Relaxed structures from a DFT study of the aqueous equilibrium [Fe(C6H4O2)(H2O)4]⁺ + C6H4O2²⁻ ⇌ [Fe(C6H4O2)2(H2O)2]⁻ + 2 H2O; ligand, in any protonation state: catecholate

They can include metastable forms and fragments. Learned potentials proposed many of the starting structures.

A dissolved species (12 C, 1 Fe, 12 H and 6 O atoms, charge -1, sextet), relaxed in B3LYP-D4 in a continuum of water:
31
pbc="F F F"
Fe -0.234 0.585 0.22
O 0.103 1.28 -1.619
C -0.61 0.63 -2.544
C -0.637 0.975 -3.902
C -1.419 0.234 -4.802
C -2.178 -0.851 -4.35
C -2.164 -1.208 -2.992
C -1.386 -0.48 -2.082
O -1.307 -0.757 -0.776
H -0.04 1.824 -4.245
H -1.434 0.511 -5.86
H -2.787 -1.426 -5.053
H -2.755 -2.054 -2.629
O 1.502 -0.347 0.516
C 1.66 -0.745 1.783
C 2.827 -1.34 2.281
C 2.897 -1.734 3.626
C 1.804 -1.535 4.478
C 0.629 -0.938 3.994
C 0.543 -0.539 2.654
O -0.533 0.037 2.108
H 3.674 -1.493 1.606
H 3.811 -2.198 4.006
H 1.862 -1.844 5.525
H -0.23 -0.777 4.652
O 0.649 2.514 0.9
O -2.12 1.763 0.437
H -2.58 1.865 -0.411
H 1.067 2.998 0.169
H 1.355 2.382 1.555
H -1.968 2.668 0.755

A dissolved species (12 C, 1 Fe, 10 H and 5 O atoms, charge -1, sextet), relaxed in B3LYP-D4 in a continuum of water:
28
pbc="F F F"
Fe 0.438 -0.349 0.075
O 0.451 -0.679 -1.876
C -0.588 -1.422 -2.272
C -0.79 -1.861 -3.587
C -1.918 -2.634 -3.901
C -2.846 -2.969 -2.907
C -2.657 -2.535 -1.586
C -1.534 -1.766 -1.258
O -1.271 -1.307 -0.025
H -0.06 -1.593 -4.356
H -2.07 -2.974 -4.929
H -3.723 -3.572 -3.158
H -3.375 -2.791 -0.802
O 0.365 0.02 2.017
C 0.696 1.284 2.304
C 0.795 1.799 3.603
C 1.143 3.145 3.798
C 1.392 3.977 2.7
C 1.296 3.475 1.393
C 0.951 2.134 1.185
O 0.833 1.568 -0.026
H 0.597 1.141 4.454
H 1.22 3.541 4.814
H 1.663 5.025 2.857
H 1.487 4.117 0.528
O 2.115 -1.601 0.347
H 2.744 -1.358 1.047
H 2.645 -1.812 -0.44

A dissolved species (12 C, 1 Fe, 12 H and 6 O atoms, charge -1, sextet), relaxed in B3LYP-D4 in a continuum of water:
31
pbc="F F F"
Fe 0.628 0.203 0.162
O 0.095 1.368 1.683
C -0.863 2.24 1.354
C -1.365 3.222 2.219
C -2.373 4.096 1.783
C -2.881 3.994 0.483
C -2.388 3.017 -0.396
C -1.384 2.134 0.026
O -0.865 1.169 -0.738
H -0.96 3.294 3.233
H -2.759 4.859 2.464
H -3.666 4.677 0.146
H -2.78 2.929 -1.414
O 1.272 -0.875 -1.387
C 0.967 -2.171 -1.263
C 1.38 -3.166 -2.16
C 1.013 -4.504 -1.946
C 0.233 -4.853 -0.838
C -0.19 -3.869 0.069
C 0.167 -2.529 -0.132
O -0.199 -1.527 0.676
H 1.991 -2.883 -3.022
H 1.341 -5.273 -2.65
H -0.051 -5.897 -0.673
H -0.8 -4.131 0.938
O 2.374 -0.374 1.429
O 2.09 1.738 -0.529
H 2.702 -1.26 1.207
H 3.133 0.217 1.298
H 2.449 1.537 -1.409
H 1.688 2.618 -0.613

A dissolved species (12 C, 1 Fe, 10 H and 5 O atoms, charge -1, sextet), relaxed in B3LYP-D4 in a continuum of water:
28
pbc="F F F"
Fe 0.041 0.267 0.539
O 1.363 1.529 -0.215
C 2.528 0.935 -0.497
C 3.663 1.605 -0.974
C 4.837 0.886 -1.247
C 4.882 -0.499 -1.046
C 3.753 -1.183 -0.57
C 2.577 -0.478 -0.291
O 1.45 -1.046 0.165
H 3.617 2.686 -1.128
H 5.719 1.414 -1.618
H 5.799 -1.054 -1.26
H 3.777 -2.265 -0.41
O -1.468 0.828 -0.578
C -2.595 0.152 -0.302
C -3.824 0.39 -0.928
C -4.948 -0.373 -0.574
C -4.845 -1.373 0.4
C -3.618 -1.623 1.033
C -2.488 -0.869 0.691
O -1.275 -1.039 1.23
H -3.893 1.173 -1.689
H -5.906 -0.182 -1.065
H -5.723 -1.966 0.671
H -3.526 -2.404 1.794
O 0.173 1.188 2.433
H 0.564 2.077 2.465
H -0.635 1.221 2.971

A dissolved species (12 C, 1 Fe, 12 H and 6 O atoms, charge -1, sextet), relaxed in B3LYP-D4 in a continuum of water:
31
pbc="F F F"
Fe 0.57 -0.603 -1.67
O -0.895 0.745 -1.381
C -2.06 0.17 -1.027
C -3.254 0.869 -0.828
C -4.413 0.173 -0.447
C -4.377 -1.213 -0.266
C -3.181 -1.924 -0.461
C -2.019 -1.241 -0.841
O -0.832 -1.829 -1.043
H -3.269 1.953 -0.972
H -5.346 0.722 -0.294
H -5.281 -1.752 0.028
H -3.142 -3.007 -0.32
O 1.895 0.564 -0.952
C 2.234 0.85 0.312
C 3.471 0.438 0.84
C 3.847 0.761 2.147
C 2.983 1.509 2.953
C 1.745 1.923 2.448
C 1.358 1.601 1.143
O 0.154 2.048 0.691
H 4.136 -0.139 0.191
H 4.815 0.43 2.531
H 3.266 1.771 3.976
H 1.056 2.506 3.065
O 1.862 -2.282 -1.056
O 0.848 -0.693 -3.533
H -0.146 1.581 -0.137
H 1.346 -2.971 -0.607
H 2.556 -2.025 -0.426
H 0.074 -0.933 -4.063

A dissolved species (12 C, 1 Fe, 12 H and 6 O atoms, charge -1, sextet), relaxed in B3LYP-D4 in a continuum of water:
31
pbc="F F F"
Fe 0.658 0.612 -0.111
O 0.321 1.733 1.472
C -0.55 2.724 1.234
C -0.977 3.65 2.193
C -1.892 4.654 1.836
C -2.379 4.733 0.527
C -1.958 3.809 -0.444
C -1.048 2.804 -0.099
O -0.584 1.878 -0.954
H -0.589 3.58 3.213
H -2.223 5.375 2.589
H -3.092 5.516 0.254
H -2.333 3.861 -1.47
O 2.76 -2.085 0.426
C 1.666 -2.828 0.094
C 1.862 -4.154 -0.312
C 0.779 -4.981 -0.625
C -0.524 -4.479 -0.537
C -0.732 -3.159 -0.13
C 0.343 -2.313 0.202
O 0.113 -1.065 0.631
H 2.887 -4.526 -0.38
H 0.957 -6.013 -0.94
H -1.38 -5.113 -0.784
H -1.743 -2.751 -0.05
O 0.659 -0.202 -2.177
O 2.573 0.501 -0.11
H 0.99 -1.112 -2.262
H -0.225 -0.211 -2.581
H 2.646 -1.103 0.253
H 3.015 0.668 -0.956

A dissolved species (12 C, 1 Fe, 10 H and 5 O atoms, charge -1, sextet), relaxed in B3LYP-D4 in a continuum of water:
28
pbc="F F F"
Fe -0.109 -0.563 -0.042
O -1.659 0.522 -0.561
C -2.52 0.712 0.451
C -3.732 1.402 0.331
C -4.566 1.549 1.451
C -4.191 1.012 2.688
C -2.977 0.321 2.822
C -2.135 0.164 1.713
O -0.959 -0.472 1.742
H -4.015 1.819 -0.64
H -5.513 2.087 1.351
H -4.844 1.13 3.557
H -2.674 -0.101 3.784
O 1.688 -0.055 0.555
C 2.581 -0.044 -0.446
C 3.945 0.223 -0.278
C 4.801 0.214 -1.39
C 4.297 -0.056 -2.668
C 2.932 -0.322 -2.851
C 2.065 -0.319 -1.75
O 0.75 -0.553 -1.823
H 4.327 0.433 0.724
H 5.866 0.42 -1.254
H 4.968 -0.061 -3.532
H 2.528 -0.533 -3.845
O -0.438 -2.645 -0.159
H 0.243 -3.18 -0.598
H -0.659 -3.104 0.668

A dissolved species (12 C, 1 Fe, 14 H and 7 O atoms, charge -1, sextet), relaxed in B3LYP-D4 in a continuum of water:
34
pbc="F F F"
Fe 0.195 -0.449 -0.253
O -0.345 0.067 1.497
C -1.392 0.239 2.309
C -1.175 0.608 3.65
C -2.235 0.799 4.542
C -3.549 0.621 4.095
C -3.788 0.256 2.765
C -2.742 0.057 1.841
O -2.994 -0.287 0.576
H -0.14 0.742 3.979
H -2.033 1.084 5.578
H -4.39 0.764 4.778
H -4.812 0.114 2.407
O 1.695 0.799 -0.524
C 2.293 0.655 -1.709
C 3.386 1.424 -2.135
C 3.946 1.203 -3.4
C 3.419 0.216 -4.245
C 2.327 -0.561 -3.834
C 1.754 -0.355 -2.569
O 0.72 -1.045 -2.093
H 3.787 2.192 -1.468
H 4.797 1.806 -3.728
H 3.86 0.048 -5.231
H 1.91 -1.333 -4.486
O 1.524 -2.005 0.603
O -1.364 0.858 -1.033
O -1.312 -2.024 -0.265
H 2.438 -1.941 0.281
H 1.59 -1.945 1.571
H -1.593 0.67 -1.956
H -2.133 0.509 -0.459
H -1.547 -2.332 -1.154
H -2.097 -1.458 0.067

A dissolved species (12 C, 1 Fe, 12 H and 6 O atoms, charge -1, sextet), relaxed in B3LYP-D4 in a continuum of water:
31
pbc="F F F"
Fe -0.035 -0.002 -0.069
O 0.626 -0.827 -1.755
C 1.881 -1.269 -1.641
C 2.586 -1.898 -2.678
C 3.904 -2.331 -2.476
C 4.528 -2.14 -1.237
C 3.839 -1.513 -0.188
C 2.519 -1.074 -0.371
O 1.797 -0.471 0.576
H 2.089 -2.043 -3.642
H 4.444 -2.821 -3.292
H 5.556 -2.478 -1.082
H 4.316 -1.359 0.784
O -1.859 0.504 -0.688
C -2.575 1.087 0.277
C -3.89 1.543 0.108
C -4.572 2.146 1.175
C -3.945 2.297 2.418
C -2.63 1.847 2.605
C -1.933 1.241 1.55
O -0.68 0.788 1.648
H -4.371 1.419 -0.867
H -5.598 2.498 1.032
H -4.479 2.768 3.247
H -2.131 1.961 3.572
O -0.815 -2.005 0.562
O 0.714 1.99 -0.757
H 0.364 2.718 -0.217
H -1.221 -1.967 1.444
H -0.108 -2.666 0.638
H 1.679 2.057 -0.676

A dissolved species (12 C, 1 Fe, 14 H and 7 O atoms, charge -1, sextet), relaxed in B3LYP-D4 in a continuum of water:
34
pbc="F F F"
Fe -0.195 0.113 1.018
O 1.265 1.077 0.027
C 1.182 2.401 0.099
C 2.069 3.288 -0.531
C 1.898 4.672 -0.388
C 0.843 5.18 0.383
C -0.054 4.31 1.018
C 0.102 2.921 0.886
O -0.696 2.018 1.447
H 2.889 2.882 -1.129
H 2.593 5.356 -0.88
H 0.715 6.26 0.491
H -0.881 4.696 1.621
O 0.482 -1.665 0.563
C 0.083 -2.558 -0.344
C 0.913 -2.917 -1.424
C 0.522 -3.874 -2.366
C -0.725 -4.496 -2.247
C -1.572 -4.147 -1.189
C -1.192 -3.189 -0.243
O -2.046 -2.912 0.782
H 1.888 -2.427 -1.5
H 1.193 -4.132 -3.19
H -1.044 -5.247 -2.974
H -2.553 -4.618 -1.081
O -1.368 0.185 -0.902
O -1.796 -0.593 1.925
O 1.047 -0.03 2.84
H 0.956 0.757 3.402
H -0.794 0.019 -1.668
H -1.893 -2.007 1.214
H -2.587 -0.038 1.879
H -2.048 -0.506 -0.948
H 0.803 -0.778 3.409

A dissolved species (12 C, 1 Fe, 10 H and 5 O atoms, charge -1, sextet), relaxed in B3LYP-D4 in a continuum of water:
28
pbc="F F F"
Fe -0.944 1.784 1.183
O 0.427 0.833 2.162
C 0.095 -0.466 2.301
C 0.95 -1.436 2.834
C 0.515 -2.766 2.943
C -0.769 -3.127 2.52
C -1.636 -2.162 1.982
C -1.213 -0.834 1.869
O -1.976 0.158 1.367
H 1.952 -1.143 3.159
H 1.187 -3.521 3.36
H -1.104 -4.164 2.607
H -2.641 -2.433 1.646
O -0.429 2.089 -0.6
C 0.144 1.347 -1.558
C 0.477 -0.01 -1.423
C 1.076 -0.701 -2.483
C 1.347 -0.045 -3.689
C 1.019 1.308 -3.84
C 0.424 1.998 -2.785
O 0.101 3.319 -2.917
H 0.264 -0.52 -0.482
H 1.332 -1.756 -2.361
H 1.816 -0.583 -4.516
H 1.222 1.838 -4.774
O -1.651 3.283 2.039
H -1.687 4.106 1.528
H -0.296 3.604 -2.073

A dissolved species (12 C, 1 Fe, 14 H and 7 O atoms, charge -1, sextet), relaxed in B3LYP-D4 in a continuum of water:
34
pbc="F F F"
Fe -0.405 0.287 -0.136
O -1.646 0.517 -1.697
C -1.046 1.099 -2.733
C -1.677 1.387 -3.953
C -0.96 2.008 -4.985
C 0.39 2.344 -4.81
C 1.037 2.063 -3.599
C 0.334 1.442 -2.557
O 0.868 1.135 -1.373
H -2.73 1.122 -4.081
H -1.459 2.23 -5.932
H 0.943 2.828 -5.619
H 2.09 2.32 -3.45
O -0.599 -2.443 1.705
C 0.332 -2.034 2.571
C 0.694 -2.826 3.679
C 1.668 -2.421 4.598
C 2.316 -1.193 4.43
C 1.979 -0.383 3.34
C 1.001 -0.77 2.405
O 0.713 0.04 1.382
H 0.183 -3.786 3.803
H 1.919 -3.068 5.444
H 3.08 -0.863 5.139
H 2.473 0.581 3.19
O -2.107 -0.505 0.98
O -1.023 2.262 0.655
O 0.021 -1.776 -0.687
H -1.642 -1.335 1.354
H -2.83 -0.82 0.417
H -1.692 2.687 0.094
H -1.424 2.216 1.538
H -0.192 -2.205 0.216
H -0.609 -2.139 -1.328

A dissolved species (12 C, 1 Fe, 14 H and 7 O atoms, charge -1, sextet), relaxed in B3LYP-D4 in a continuum of water:
34
pbc="F F F"
Fe -0.187 -0.275 -0.459
O -1.428 -0.1 -2.028
C -1.103 0.923 -2.813
C -1.805 1.286 -3.974
C -1.379 2.38 -4.738
C -0.254 3.122 -4.353
C 0.459 2.777 -3.197
C 0.046 1.684 -2.422
O 0.664 1.281 -1.309
H -2.681 0.701 -4.268
H -1.931 2.655 -5.641
H 0.072 3.975 -4.955
H 1.338 3.347 -2.886
O -1.289 -0.975 2.568
C -0.063 -1.102 3.083
C 0.125 -1.463 4.433
C 1.398 -1.6 4.998
C 2.534 -1.376 4.213
C 2.381 -1.018 2.87
C 1.11 -0.876 2.281
O 1.018 -0.533 0.992
H -0.77 -1.635 5.039
H 1.498 -1.882 6.05
H 3.536 -1.479 4.64
H 3.256 -0.839 2.238
O -1.402 -1.948 0.208
O -1.515 0.898 0.839
O 0.989 -1.736 -1.631
H -2.31 -1.938 -0.131
H -1.452 -1.696 1.199
H -1.469 0.279 1.65
H -1.091 1.729 1.103
H 1.17 -2.562 -1.154
H 0.536 -2.004 -2.447

A dissolved species (12 C, 1 Fe, 12 H and 6 O atoms, charge -1, sextet), relaxed in B3LYP-D4 in a continuum of water:
31
pbc="F F F"
Fe 0.375 0.38 -0.358
O -0.599 1.997 0.274
C -1.915 1.921 0.053
C -2.82 2.956 0.323
C -4.188 2.784 0.058
C -4.656 1.579 -0.479
C -3.762 0.532 -0.756
C -2.394 0.688 -0.494
O -1.475 -0.256 -0.718
H -2.444 3.894 0.743
H -4.886 3.597 0.272
H -5.721 1.448 -0.686
H -4.118 -0.413 -1.175
O 0.789 -0.496 1.381
C 1.625 -1.529 1.25
C 2.142 -2.265 2.326
C 3.013 -3.34 2.09
C 3.372 -3.684 0.781
C 2.864 -2.956 -0.306
C 1.993 -1.881 -0.087
O 1.464 -1.131 -1.06
H 1.855 -1.988 3.344
H 3.411 -3.908 2.935
H 4.051 -4.522 0.601
H 3.138 -3.216 -1.333
O 2.186 1.657 -0.118
O 0.432 1.12 -2.468
H 2.144 2.502 -0.595
H 1.303 1.439 -2.754
H -0.169 1.871 -2.602
H 2.99 1.221 -0.442

A dissolved species (12 C, 1 Fe, 10 H and 5 O atoms, charge -1, sextet), relaxed in B3LYP-D4 in a continuum of water:
28
pbc="F F F"
Fe 0.03 -0.158 -0.515
O -1.503 -1.364 -0.184
C -1.163 -2.424 0.558
C -2.032 -3.473 0.885
C -1.578 -4.538 1.677
C -0.258 -4.56 2.144
C 0.624 -3.515 1.827
C 0.184 -2.448 1.035
O 0.953 -1.407 0.682
H -3.061 -3.445 0.515
H -2.261 -5.354 1.928
H 0.091 -5.392 2.761
H 1.656 -3.522 2.187
O -0.924 1.514 -0.146
C -0.159 2.599 -0.347
C -0.619 3.916 -0.229
C 0.26 4.986 -0.457
C 1.596 4.744 -0.799
C 2.07 3.429 -0.918
C 1.204 2.35 -0.695
O 1.563 1.064 -0.777
H -1.664 4.093 0.04
H -0.105 6.013 -0.365
H 2.276 5.581 -0.975
H 3.112 3.229 -1.183
O 0.083 -0.722 -2.55
H 0.336 -0.041 -3.196
H -0.711 -1.157 -2.903

A dissolved species (12 C, 1 Fe, 12 H and 6 O atoms, charge -1, sextet), relaxed in B3LYP-D4 in a continuum of water:
31
pbc="F F F"
Fe -1.471 -0.445 -1.337
O -0.443 1.119 -1.789
C 0.784 1.346 -1.29
C 1.073 1.418 0.081
C 2.382 1.659 0.518
C 3.415 1.828 -0.411
C 3.143 1.755 -1.784
C 1.841 1.513 -2.218
O 1.555 1.426 -3.552
H 0.26 1.283 0.798
H 2.592 1.713 1.589
H 4.436 2.015 -0.072
H 3.938 1.88 -2.524
O -0.708 -1.692 -0.025
C -1.116 -1.447 1.23
C -0.659 -2.139 2.356
C -1.146 -1.8 3.63
C -2.086 -0.775 3.777
C -2.553 -0.073 2.653
C -2.076 -0.402 1.378
O -2.459 0.204 0.247
H 0.077 -2.938 2.229
H -0.784 -2.343 4.507
H -2.461 -0.513 4.77
H -3.287 0.73 2.757
O -2.949 -0.741 -2.482
O -0.119 -1.641 -2.677
H -2.715 -0.976 -3.392
H 0.485 -2.166 -2.127
H 0.457 -1.073 -3.215
H 0.593 1.276 -3.623

A dissolved species with 12 outer waters (12 C, 1 Fe, 36 H and 18 O atoms, charge -1, sextet), relaxed in B3LYP-D4 in a continuum of water:
67
pbc="F F F"
Fe -0.138 0.562 0.392
O 0.52 0.91 -1.483
C 0.005 0.074 -2.398
C 0.259 0.167 -3.771
C -0.304 -0.775 -4.647
C -1.122 -1.797 -4.153
C -1.389 -1.892 -2.779
C -0.828 -0.962 -1.898
O -1.018 -0.98 -0.568
H 0.898 0.972 -4.142
H -0.103 -0.703 -5.719
H -1.559 -2.528 -4.839
H -2.027 -2.685 -2.383
O 1.439 -0.475 1.113
C 1.177 -1.099 2.274
C 2.067 -1.971 2.911
C 1.692 -2.594 4.11
C 0.434 -2.348 4.673
C -0.463 -1.472 4.044
C -0.097 -0.845 2.849
O -0.88 0.026 2.186
H 3.045 -2.157 2.46
H 2.389 -3.276 4.604
H 0.147 -2.837 5.607
H -1.446 -1.268 4.476
O 0.918 2.409 0.918
O -1.756 1.875 0.095
H -2.429 1.565 -0.568
H 0.817 3.048 0.176
H 1.888 2.197 0.954
H -2.266 2.232 0.869
O -3.666 -1.249 0.031
H -2.691 -1.262 -0.132
H -3.744 -0.854 0.927
O -0.308 -3.457 0.305
H -0.626 -2.554 0.056
H -0.082 -3.379 1.244
O 0.634 3.591 -1.606
H -0.21 4.008 -1.832
H 0.494 2.617 -1.73
O 3.44 1.332 0.901
H 2.864 0.551 1.085
H 3.561 1.27 -0.073
O -3.519 0.033 2.527
H -3.772 -0.427 3.341
H -2.523 -0.024 2.481
O -0.541 2.517 3.395
H 0.038 2.812 2.666
H -0.706 1.583 3.134
O 3.012 3.515 -3.164
H 3.221 2.619 -2.818
H 2.168 3.721 -2.711
O -3.623 0.939 -1.628
H -3.774 0.122 -1.088
H -3.154 0.624 -2.417
O 2.22 -2.436 -0.615
H 1.419 -2.981 -0.471
H 2.038 -1.65 -0.044
O 3.215 1.038 -1.874
H 3.347 0.168 -2.313
H 2.24 1.046 -1.703
O -3.104 2.784 2.273
H -2.268 2.863 2.786
H -3.427 1.882 2.493
O 3.034 -1.527 -3.041
H 2.238 -1.303 -3.551
H 2.684 -1.909 -2.195

A dissolved species with 12 outer waters (12 C, 1 Fe, 36 H and 18 O atoms, charge -1, sextet), relaxed in B3LYP-D4 in a continuum of water:
67
pbc="F F F"
Fe 0.245 0.145 0.141
O 0.354 0.46 -1.867
C -0.567 -0.25 -2.546
C -0.816 -0.094 -3.914
C -1.81 -0.867 -4.536
C -2.551 -1.791 -3.792
C -2.313 -1.95 -2.418
C -1.328 -1.182 -1.785
O -1.058 -1.247 -0.474
H -0.23 0.632 -4.483
H -2.001 -0.742 -5.604
H -3.323 -2.393 -4.278
H -2.892 -2.663 -1.827
O 1.9 -0.978 0.297
C 2.206 -1.297 1.561
C 3.364 -1.986 1.942
C 3.591 -2.272 3.296
C 2.666 -1.872 4.269
C 1.503 -1.18 3.9
C 1.268 -0.886 2.552
O 0.197 -0.22 2.1
H 4.077 -2.298 1.174
H 4.495 -2.811 3.589
H 2.848 -2.098 5.323
H 0.776 -0.863 4.652
O 1.402 1.989 0.389
O -1.425 1.458 0.413
H -1.927 1.679 -0.417
H 1.292 2.546 -0.419
H 2.38 1.878 0.547
H -1.226 2.297 0.88
O -3.436 -1.201 0.801
H -2.519 -1.21 0.423
H -3.419 -0.628 1.605
O 4.061 -0.308 -1.102
H 3.252 -0.65 -0.629
H 3.693 0.091 -1.927
O -4.586 -3.681 0.827
H -4.175 -2.782 0.834
H -5.313 -3.612 0.191
O -1.16 1.403 3.73
H -0.981 2.258 3.292
H -0.636 0.761 3.179
O 2.685 0.723 -3.239
H 2.801 1.673 -3.386
H 1.821 0.648 -2.756
O -3.601 0.413 3.026
H -2.736 0.829 3.286
H -4.171 1.157 2.779
O 4.039 1.663 0.784
H 4.182 0.967 0.092
H 4.171 1.201 1.627
O -4.827 0.157 -1.109
H -4.359 -0.346 -0.391
H -5.567 0.599 -0.667
O -0.317 3.472 1.97
H 0.477 3.094 1.528
H -0.306 4.421 1.777
O 0.62 3.139 -1.989
H -0.223 3.578 -1.803
H 0.392 2.182 -2.102
O 5.957 -2.262 -1.359
H 5.277 -1.549 -1.271
H 6.649 -2.02 -0.725
O -2.862 1.913 -1.818
H -2.367 1.474 -2.53
H -3.612 1.295 -1.618

A dissolved species with 12 outer waters (12 C, 1 Fe, 36 H and 18 O atoms, charge -1, sextet), relaxed in B3LYP-D4 in a continuum of water:
67
pbc="F F F"
Fe 0.297 0.171 -0.182
O -1.076 1.651 -0.419
C -2.339 1.221 -0.227
C -3.482 1.975 -0.508
C -4.751 1.424 -0.272
C -4.877 0.132 0.249
C -3.734 -0.628 0.54
C -2.469 -0.087 0.3
O -1.314 -0.751 0.528
H -3.373 2.984 -0.913
H -5.643 2.014 -0.497
H -5.868 -0.291 0.431
H -3.816 -1.641 0.943
O 1.457 1.355 0.798
C 1.372 1.438 2.143
C 2.29 0.776 2.973
C 2.191 0.865 4.365
C 1.163 1.619 4.942
C 0.238 2.282 4.126
C 0.333 2.2 2.733
O -0.57 2.871 1.967
H 3.081 0.19 2.501
H 2.915 0.344 4.996
H 1.074 1.693 6.028
H -0.572 2.873 4.562
O 1.331 -1.531 0.431
O 0.846 -0.068 -1.98
H -0.604 2.508 1.046
H 1.131 -2.031 1.272
H 2.316 -1.501 0.301
H 0.206 0.198 -2.682
O -1.004 3.081 -2.701
H -0.964 2.633 -1.816
H -0.097 3.372 -2.876
O 3.393 2.694 -0.498
H 2.659 2.261 0.01
H 2.996 3.484 -0.892
O -2.928 -1.261 -2.78
H -3.508 -0.808 -2.148
H -2.435 -1.907 -2.224
O -1.083 0.533 -3.891
H -1.206 1.446 -3.549
H -1.787 -0.02 -3.481
O 3.454 0.474 -2.151
H 2.474 0.286 -2.169
H 3.517 1.326 -1.656
O -1.433 -2.974 -1.059
H -0.596 -2.956 -1.584
H -1.353 -2.205 -0.443
O 0.674 -2.943 2.588
H 0.096 -3.593 2.122
H 0.055 -2.29 2.99
O 3.951 -1.29 -0.118
H 3.859 -0.676 -0.892
H 4.344 -2.098 -0.481
O 0.908 -2.714 -2.519
H 0.948 -1.734 -2.346
H 0.747 -2.794 -3.471
O -1.099 -0.924 3.272
H -0.676 -0.113 3.594
H -1.17 -0.802 2.295
O -0.924 -4.661 1.091
H -0.44 -5.444 0.788
H -1.109 -4.14 0.272
O 4.364 0.759 -4.726
H 4.018 0.671 -3.803
H 3.606 1.073 -5.241

A dissolved species with 12 outer waters (12 C, 1 Fe, 36 H and 18 O atoms, charge -1, sextet), relaxed in B3LYP-D4 in a continuum of water:
67
pbc="F F F"
Fe -0.301 -0.05 -0.115
O -1.93 1.099 0.19
C -3.015 0.385 0.551
C -4.294 0.923 0.705
C -5.351 0.09 1.104
C -5.124 -1.269 1.348
C -3.84 -1.816 1.197
C -2.781 -0.993 0.799
O -1.516 -1.415 0.632
H -4.454 1.988 0.514
H -6.354 0.508 1.224
H -5.95 -1.914 1.658
H -3.654 -2.876 1.388
O 0.804 1.394 0.533
C 1.156 1.699 1.795
C 2.472 1.506 2.248
C 2.846 1.858 3.548
C 1.9 2.409 4.419
C 0.583 2.601 3.987
C 0.203 2.249 2.689
O -1.084 2.467 2.297
H 3.196 1.079 1.55
H 3.876 1.701 3.878
H 2.181 2.689 5.437
H -0.171 3.027 4.655
O 1.249 -1.41 0.279
O -0.212 -0.128 -2.007
H -1.32 1.997 1.449
H 1.296 -1.815 1.188
H 2.155 -1.071 0.016
H -0.907 0.362 -2.503
O 2.208 0.712 -2.818
H 1.298 0.414 -2.541
H 2.476 0.054 -3.493
O 1.2 -3.678 -1.322
H 0.767 -3.329 -2.14
H 1.203 -2.891 -0.729
O -1.669 3.231 -1.516
H -1.837 2.532 -0.84
H -0.687 3.28 -1.565
O 1.07 -2.763 2.578
H 1.836 -3.318 2.792
H 0.436 -3.36 2.108
O -0.773 -3.99 0.93
H -0.225 -4.146 0.138
H -1.122 -3.07 0.796
O 3.725 -2.999 -2.18
H 4.38 -3.713 -2.173
H 2.875 -3.396 -1.86
O -2.855 4.366 3.275
H -2.568 5.213 2.903
H -2.205 3.714 2.932
O 3.538 -0.58 -0.752
H 3.772 -1.414 -1.214
H 3.128 -0.026 -1.462
O 1.163 3.164 -1.478
H 1.556 2.6 -2.167
H 1.094 2.554 -0.701
O 0.192 -2.338 -3.507
H 1.043 -2.122 -3.943
H 0.002 -1.534 -2.953
O -2.151 1.327 -3.417
H -1.82 1.599 -4.287
H -2.019 2.116 -2.832
O 2.8 -1.587 -4.349
H 3.245 -1.758 -5.193
H 3.264 -2.141 -3.677
